Relaxed surfaces of Fe9Pd3Rh4 (Pm-3m)

Miller indices refer to the conventional cell with roughly a = 6.0 Å. A slab's termination, or an adsorbate's site, needn't be the most stable one. Unless it was free, the lattice is the bulk crystal's, which may come from another functional.

A (110) slab (27 Fe, 9 Pd and 12 Rh atoms, net moment 101.6 μB), relaxed in r2SCAN with the first 16 atoms held:
48
Lattice="5.9898 0 0 0 8.4709 0 0 0 24.9738" pbc="T T F"
Pd 0 0 11.405
Rh 2.995 0 11.405
Fe 1.465 2.163 11.405
Fe 4.524 2.163 11.405
Fe 0 4.235 11.405
Rh 2.995 4.235 11.405
Fe 1.465 6.308 11.405
Fe 4.524 6.308 11.405
Rh 0 2.118 13.523
Pd 2.995 2.118 13.523
Fe 1.465 4.235 13.478
Fe 4.524 4.235 13.478
Rh 0 6.353 13.523
Pd 2.995 6.353 13.523
Fe 1.465 0 13.568
Fe 4.524 0 13.568
Fe 1.483 2.079 7.114
Fe 4.507 2.079 7.114
Fe 1.483 6.392 7.114
Fe 4.507 6.392 7.114
Pd 0 4.235 7.243
Fe 0 0 7.316
Rh 2.995 0 7.295
Rh 2.995 4.235 7.332
Fe 1.469 0 9.237
Fe 4.521 0 9.237
Rh 0 2.126 9.274
Pd 2.995 2.116 9.3
Fe 1.468 4.235 9.312
Fe 4.522 4.235 9.312
Rh 0 6.345 9.274
Pd 2.995 6.355 9.3
Fe 0 0 15.636
Rh 2.995 0 15.643
Pd 0 4.235 15.63
Fe 1.47 2.073 15.651
Fe 4.52 2.073 15.651
Rh 2.995 4.235 15.657
Fe 1.47 6.398 15.651
Fe 4.52 6.398 15.651
Rh 0 2.124 17.622
Rh 0 6.346 17.622
Pd 2.995 2.102 17.686
Pd 2.995 6.369 17.686
Fe 1.41 0 17.755
Fe 4.579 0 17.755
Fe 1.484 4.235 17.839
Fe 4.505 4.235 17.839

A (100) slab (18 Fe, 6 Pd and 8 Rh atoms, net moment 67.9 μB), relaxed in r2SCAN with the first 16 atoms held:
32
Lattice="5.9898 0 0 0 5.9898 0 0 0 24.7902" pbc="T T F"
Fe 1.465 1.465 10.101
Fe 4.524 1.465 10.101
Fe 1.465 4.524 10.101
Fe 4.524 4.524 10.101
Rh 0 0 11.63
Pd 2.995 0 11.63
Pd 0 2.995 11.63
Rh 2.995 2.995 11.63
Fe 1.465 1.465 13.16
Fe 4.524 1.465 13.16
Fe 1.465 4.524 13.16
Fe 4.524 4.524 13.16
Fe 0 0 14.625
Rh 2.995 0 14.625
Rh 0 2.995 14.625
Pd 2.995 2.995 14.625
Fe 1.293 1.293 7.203
Fe 4.696 1.293 7.203
Fe 1.293 4.696 7.203
Fe 4.696 4.696 7.203
Pd 2.995 2.995 8.513
Rh 2.995 0 8.633
Rh 0 2.995 8.633
Fe 0 0 8.748
Fe 1.467 1.467 16.165
Fe 4.523 1.467 16.165
Fe 1.467 4.523 16.165
Fe 4.523 4.523 16.165
Rh 2.995 2.995 17.447
Rh 0 0 17.506
Pd 2.995 0 17.591
Pd 0 2.995 17.591

A (210) slab (36 Fe, 12 Pd and 16 Rh atoms, net moment 135.8 μB), relaxed in r2SCAN with the first 26 atoms held:
64
Lattice="5.9898 0 0 0 13.3936 0 0 0 25.7103" pbc="T T F"
Fe 1.465 11.37 10.561
Fe 4.524 11.37 10.561
Rh 0 0 11.188
Pd 2.995 0 11.188
Pd 0 6.697 11.188
Rh 2.995 6.697 11.188
Fe 1.465 2.023 11.815
Fe 4.524 2.023 11.815
Fe 1.465 8.749 11.872
Fe 4.524 8.749 11.872
Rh 0 4.018 12.527
Pd 2.995 4.018 12.527
Fe 0 10.715 12.527
Rh 2.995 10.715 12.527
Fe 1.465 6.013 13.24
Fe 4.524 6.013 13.24
Fe 1.465 12.681 13.183
Fe 4.524 12.681 13.183
Pd 0 1.339 13.867
Rh 2.995 1.339 13.867
Rh 0 8.036 13.867
Pd 2.995 8.036 13.867
Fe 1.465 10.06 14.494
Fe 4.524 10.06 14.494
Fe 1.465 3.391 14.551
Fe 4.524 3.391 14.551
Rh 0 1.396 7.344
Pd 2.995 1.402 7.289
Fe 1.407 3.34 7.894
Fe 4.583 3.34 7.894
Pd 2.995 5.316 8.585
Pd 0 11.956 8.555
Rh 0 5.336 8.652
Rh 2.995 12.064 8.703
Fe 1.457 0.604 9.14
Fe 4.533 0.604 9.14
Fe 1.483 7.392 9.1
Fe 4.507 7.392 9.1
Rh 2.995 2.622 9.839
Fe 0 2.662 9.874
Rh 0 9.329 9.947
Pd 2.995 9.345 9.863
Fe 1.47 4.621 10.491
Fe 4.519 4.621 10.491
Fe 0 5.389 15.122
Rh 2.995 5.431 15.171
Rh 0 12.073 15.198
Pd 2.995 12.079 15.187
Fe 1.526 0.749 15.982
Fe 4.463 0.749 15.982
Fe 1.483 7.284 16.024
Fe 4.506 7.284 16.024
Pd 0 9.354 16.445
Rh 2.995 9.431 16.382
Rh 0 2.815 16.554
Pd 2.995 3.032 16.603
Fe 1.279 4.977 17.092
Fe 4.711 4.977 17.092
Fe 1.446 11.326 17.223
Fe 4.544 11.326 17.223
Fe 0 13.329 17.718
Rh 2.995 13.221 17.783
Fe 1.517 1.814 18.271
Fe 4.473 1.814 18.271

A (211) slab (45 Fe, 15 Pd and 20 Rh atoms, net moment 171.2 μB), relaxed in r2SCAN with the first 32 atoms held:
80
Lattice="8.4709 0 0 0 10.3746 0 0 0 25.4223" pbc="T T F"
Fe 0 2.612 10.812
Pd 0 0 10.864
Fe 4.235 0 10.864
Fe 4.235 2.538 10.864
Rh 0 5.187 10.864
Rh 4.235 5.187 10.864
Fe 0 7.763 10.916
Fe 4.235 7.836 10.864
Fe 2.163 0.846 12.061
Fe 6.308 0.846 12.061
Pd 2.118 3.458 12.087
Pd 6.353 3.458 12.087
Fe 2.072 6.07 12.113
Fe 6.398 6.07 12.113
Rh 2.118 8.646 12.087
Rh 6.353 8.646 12.087
Rh 0 1.729 13.309
Rh 4.235 1.729 13.309
Fe 0 4.378 13.309
Fe 0 6.916 13.309
Pd 4.235 6.916 13.309
Fe 0 9.455 13.309
Fe 4.235 9.529 13.257
Fe 4.235 4.304 13.362
Pd 2.118 0 14.532
Pd 6.353 0 14.532
Rh 2.118 5.187 14.532
Rh 6.353 5.187 14.532
Fe 2.072 7.763 14.506
Fe 6.398 7.763 14.506
Fe 2.163 2.612 14.558
Fe 6.308 2.612 14.558
Fe 2.079 7.577 7.25
Fe 6.392 7.577 7.25
Fe 2.001 2.43 7.275
Fe 6.47 2.43 7.275
Pd 2.103 10.175 7.305
Pd 6.367 10.175 7.305
Rh 2.084 4.981 7.354
Rh 6.387 4.981 7.354
Fe 4.235 0.732 8.343
Fe 0 0.904 8.287
Pd 4.235 3.279 8.337
Fe 4.235 5.945 8.281
Fe 0 5.961 8.311
Rh 4.235 8.495 8.434
Fe 0 3.386 8.47
Rh 0 8.531 8.464
Fe 2.113 4.289 9.613
Fe 6.358 4.289 9.613
Rh 2.125 1.712 9.667
Rh 6.346 1.712 9.667
Pd 2.132 6.927 9.689
Pd 6.339 6.927 9.689
Fe 2.169 9.529 9.652
Fe 6.302 9.529 9.652
Pd 0 3.452 15.688
Fe 4.235 3.475 15.732
Fe 4.235 6.044 15.74
Fe 0 6.095 15.708
Rh 4.235 8.648 15.702
Rh 0 8.692 15.738
Fe 0 0.871 15.775
Fe 4.235 0.949 15.782
Rh 2.082 1.823 16.965
Rh 6.389 1.823 16.965
Pd 2.118 7.008 17.036
Pd 6.353 7.008 17.036
Fe 2.121 4.343 17.068
Fe 6.349 4.343 17.068
Fe 2.103 9.572 17.091
Fe 6.368 9.572 17.091
Fe 0 0.146 17.986
Fe 4.235 2.743 18.046
Rh 4.235 5.236 17.979
Rh 0 5.338 17.985
Pd 4.235 0.154 18.087
Fe 4.235 7.944 18.099
Fe 0 8.003 18.117
Fe 0 2.781 18.151
